Relaxed structures: Pnma NiGe(001) on I-42m Cu2CdSnS4(001)

5 cells of NiGe(001) on 3 of Cu2CdSnS4(001), with [100] along [100]; the film is strained by +4.6% and −2.6% in the plane and −1.2% along its normal. The learned potential PET-MAD placed the film on the substrate, for up to three pairs of terminations. DFT then relaxed up to 6 Å on each side of the interface, with the rest of the substrate held and the rest of the film rigid, and the same atoms of each slab alone.

The interface (15 Cd, 30 Cu, 40 Ge, 40 Ni, 60 S and 15 Sn atoms), relaxed in r2SCAN+rVV10:
200
Lattice="5.559 0 0 0 16.6769 0 0 0 50.4" pbc="T T F"
S 4.006 1.345 6.748
Cu 0.001 2.786 6.668
S 1.565 4.215 6.747
S 4.006 6.904 6.748
Cu 0.001 8.345 6.668
S 1.565 9.774 6.747
S 4.006 12.463 6.748
Cu 0.001 13.904 6.668
S 1.565 15.333 6.747
Cd 0.002 -0.001 8.253
Sn 2.784 2.78 8.282
Cd 0.002 5.559 8.253
Sn 2.784 8.339 8.282
Cd 0.002 11.117 8.253
Sn 2.784 13.898 8.282
S 1.438 1.434 9.81
S 4.131 4.121 9.809
S 1.438 6.993 9.81
S 4.131 9.68 9.809
S 1.438 12.552 9.81
S 4.131 15.239 9.809
Cu 0.003 2.775 10.984
Cu 2.784 5.553 10.981
Cu 0.003 8.334 10.984
Cu 2.784 11.112 10.981
Cu 0.003 13.893 10.984
Cu 2.784 16.671 10.981
S 4.217 1.342 12.181
S 1.342 4.217 12.181
S 4.217 6.901 12.181
S 1.342 9.776 12.181
S 4.217 12.46 12.181
S 1.342 15.335 12.181
Sn 0 0 13.701
Cd 2.78 2.78 13.701
Sn 0 5.559 13.701
Cd 2.78 8.338 13.701
Sn 0 11.118 13.701
Cd 2.78 13.897 13.701
S 1.342 1.342 15.221
S 4.217 4.217 15.221
S 1.342 6.901 15.221
S 4.217 9.776 15.221
S 1.342 12.46 15.221
S 4.217 15.335 15.221
Cu 2.78 0 16.415
Cu 0 2.78 16.415
Cu 2.78 5.559 16.415
Cu 0 8.338 16.415
Cu 2.78 11.118 16.415
Cu 0 13.897 16.415
S 4.122 1.437 17.61
S 1.437 4.122 17.61
S 4.122 6.996 17.61
S 1.437 9.681 17.61
S 4.122 12.555 17.61
S 1.437 15.24 17.61
Cd 0 0 19.129
Sn 2.78 2.78 19.129
Cd 0 5.559 19.129
Sn 2.78 8.338 19.129
Cd 0 11.118 19.129
Sn 2.78 13.897 19.129
S 1.437 1.437 20.649
S 4.122 4.122 20.649
S 1.437 6.996 20.649
S 4.122 9.681 20.649
S 1.437 12.555 20.649
S 4.122 15.24 20.649
Cu 2.78 0 21.843
Cu 0 2.78 21.843
Cu 2.78 5.559 21.843
Cu 0 8.338 21.843
Cu 2.78 11.118 21.843
Cu 0 13.897 21.843
S 4.217 1.342 23.038
S 1.342 4.217 23.038
S 4.217 6.901 23.038
S 1.342 9.776 23.038
S 4.217 12.46 23.038
S 1.342 15.335 23.038
Sn 0 0 24.558
Cd 2.78 2.78 24.558
Sn 0 5.559 24.558
Cd 2.78 8.338 24.558
Sn 0 11.118 24.558
Cd 2.78 13.897 24.558
S 1.342 1.342 26.077
S 4.217 4.217 26.077
S 1.342 6.901 26.077
S 4.217 9.776 26.077
S 1.342 12.46 26.077
S 4.217 15.335 26.077
Cu 5.478 2.682 27.313
Cu 2.756 5.535 27.29
Cu 5.493 8.267 27.278
Cu 2.795 11.139 27.254
Cu 5.549 13.894 27.273
Cu 2.665 16.593 27.261
S 4.063 1.277 28.431
S 1.363 4.093 28.405
S 1.443 9.653 28.366
S 4.131 6.912 28.541
S 4.114 12.561 28.463
S 1.376 15.212 28.528
Sn 3.161 3.123 29.846
Sn 2.774 8.367 29.937
Cd 5.483 10.992 29.855
Cd 5.549 0.034 30.038
Cd 5.406 5.212 30.085
Sn 2.854 13.972 30.087
S 1.325 1.839 31.294
S 1.247 7.116 31.346
S 1.404 12.33 31.419
S 4.09 9.694 31.55
S 4.272 15.326 31.831
Cu 0.003 3.336 32.348
S 3.885 4.887 32.402
Cu 5.558 13.688 32.655
Cu 5.399 8.225 32.813
Ge 2.362 1.475 33.41
Ge 1.68 4.721 33.479
Ge 2.169 7.874 33.584
Ge 2.186 11.502 33.556
Ge 1.835 14.813 33.792
Ni 3.675 9.665 33.891
Ni 3.678 16.258 33.967
Ni 3.713 3.294 34.093
Ni 3.775 6.238 34.173
Ni 3.65 13.234 34.258
Ni 1.047 9.725 34.635
Ni 1.075 0.054 34.789
Ni 1.055 2.865 34.791
Ni 1.003 6.421 34.924
Ni 0.96 12.969 34.902
Ge 4.804 1.428 35.23
Ge 4.847 11.348 35.191
Ge 4.882 8.066 35.307
Ge 4.994 14.854 35.312
Ge 4.99 4.692 35.46
Ge 2.773 9.727 36.235
Ge 2.785 3.082 36.323
Ge 2.786 16.446 36.319
Ge 2.773 6.398 36.382
Ge 2.708 13.064 36.431
Ni 1.072 8.139 36.923
Ni 1.034 11.321 36.897
Ni 1.091 14.793 36.928
Ni 1.057 1.432 36.96
Ni 1.125 4.693 36.985
Ni 3.881 1.418 37.581
Ni 3.867 8.099 37.592
Ni 3.861 11.372 37.562
Ni 3.88 14.762 37.608
Ni 3.888 4.732 37.665
Ge 0.014 6.429 38.222
Ge 0.006 13.054 38.192
Ge 0.001 16.432 38.24
Ge 0.002 3.06 38.264
Ge 5.551 9.741 38.263
Ge 2.136 1.404 39.179
Ge 2.136 4.739 39.179
Ge 2.136 8.075 39.179
Ge 2.136 11.41 39.179
Ge 2.136 14.746 39.179
Ni 3.824 3.074 39.803
Ni 3.824 6.409 39.803
Ni 3.824 9.745 39.803
Ni 3.824 13.08 39.803
Ni 3.824 16.415 39.803
Ni 1.078 3.072 40.485
Ni 1.078 6.408 40.485
Ni 1.078 9.743 40.485
Ni 1.078 13.078 40.485
Ni 1.078 16.414 40.485
Ge 4.95 1.406 41.042
Ge 4.95 4.741 41.042
Ge 4.95 8.077 41.042
Ge 4.95 11.412 41.042
Ge 4.95 14.747 41.042
Ge 2.78 3.072 42.117
Ge 2.78 6.407 42.117
Ge 2.78 9.743 42.117
Ge 2.78 13.078 42.117
Ge 2.78 16.413 42.117
Ni 1.113 1.405 42.606
Ni 1.113 4.74 42.606
Ni 1.113 8.076 42.606
Ni 1.113 11.411 42.606
Ni 1.113 14.746 42.606
Ni 3.995 1.403 43.237
Ni 3.995 4.739 43.237
Ni 3.995 8.074 43.237
Ni 3.995 11.41 43.237
Ni 3.995 14.745 43.237
Ge 5.549 3.07 43.778
Ge 5.549 6.406 43.778
Ge 5.549 9.741 43.778
Ge 5.549 13.076 43.778
Ge 5.549 16.412 43.778

The strained slab of Pnma NiGe(001) alone (40 Ge and 40 Ni atoms), relaxed in r2SCAN+rVV10:
80
Lattice="5.559 0 0 0 16.6769 0 0 0 24" pbc="T T F"
Ge 2.435 1.312 6.791
Ge 2.441 11.438 6.788
Ge 1.804 14.714 6.914
Ge 1.926 4.678 7.011
Ge 1.903 8.081 6.999
Ni 3.623 3.179 7.541
Ni 3.615 9.561 7.543
Ni 3.577 6.401 7.605
Ni 3.573 13.349 7.614
Ni 3.571 16.079 7.615
Ni 1.015 2.742 8.062
Ni 1.015 10.019 8.062
Ni 1.016 12.771 8.093
Ni 1.016 16.656 8.095
Ni 1.001 6.374 8.251
Ge 5.189 14.714 8.46
Ge 4.717 1.331 8.606
Ge 4.955 4.704 8.578
Ge 4.974 8.062 8.577
Ge 4.713 11.419 8.603
Ge 2.689 3.014 9.695
Ge 2.688 9.741 9.697
Ge 2.656 13.018 9.734
Ge 2.656 16.412 9.736
Ge 2.701 6.376 9.773
Ni 0.968 1.398 10.287
Ni 1.014 4.642 10.275
Ni 1.017 8.111 10.279
Ni 0.967 11.358 10.288
Ni 1.035 14.714 10.293
Ni 3.823 1.368 10.971
Ni 3.818 4.69 10.974
Ni 3.818 8.064 10.975
Ni 3.823 11.387 10.971
Ni 3.787 14.714 10.958
Ge 5.506 6.376 11.548
Ge 5.487 3.035 11.606
Ge 5.487 9.719 11.606
Ge 5.488 13.056 11.577
Ge 5.488 16.375 11.575
Ge 2.068 1.372 12.53
Ge 2.068 4.708 12.53
Ge 2.068 8.043 12.53
Ge 2.068 11.379 12.53
Ge 2.068 14.714 12.53
Ni 3.756 3.042 13.154
Ni 3.756 6.378 13.154
Ni 3.756 9.713 13.154
Ni 3.756 13.048 13.154
Ni 3.756 16.384 13.154
Ni 1.011 3.041 13.837
Ni 1.011 6.376 13.837
Ni 1.011 9.711 13.837
Ni 1.011 13.047 13.837
Ni 1.011 16.382 13.837
Ge 4.883 1.374 14.393
Ge 4.883 4.71 14.393
Ge 4.883 8.045 14.393
Ge 4.883 11.38 14.393
Ge 4.883 14.716 14.393
Ge 2.712 3.04 15.469
Ge 2.712 6.375 15.469
Ge 2.712 9.711 15.469
Ge 2.712 13.046 15.469
Ge 2.712 16.382 15.469
Ni 1.045 1.373 15.957
Ni 1.045 4.709 15.957
Ni 1.045 8.044 15.957
Ni 1.045 11.379 15.957
Ni 1.045 14.715 15.957
Ni 3.927 1.372 16.589
Ni 3.927 4.707 16.589
Ni 3.927 8.043 16.589
Ni 3.927 11.378 16.589
Ni 3.927 14.713 16.589
Ge 5.482 3.038 17.129
Ge 5.482 6.374 17.129
Ge 5.482 9.709 17.129
Ge 5.482 13.045 17.129
Ge 5.482 16.38 17.129
